Relaxed structures: bilayer NbFeTe2

The layers stand free in vacuum.

One layer alone (4 Fe, 4 Nb and 8 Te atoms), relaxed in r2SCAN+rVV10:
16
Lattice="6.3676 0 0 0 8.0938 0 0 0 27" pbc="T T F"
Te 4.695 2.276 14.925
Te 4.856 6.323 14.925
Te 1.598 4.033 15.496
Te 1.586 8.08 15.496
Fe 4.076 0.243 16.426
Fe 5.476 4.29 16.426
Nb 0.175 1.869 17.038
Nb 3.009 5.916 17.038
Nb 3.359 2.86 17.368
Nb 6.193 6.907 17.368
Fe 2.292 0.439 17.98
Fe 0.892 4.485 17.98
Te 4.781 0.696 18.909
Te 4.77 4.742 18.909
Te 1.512 2.453 19.481
Te 1.672 6.5 19.481
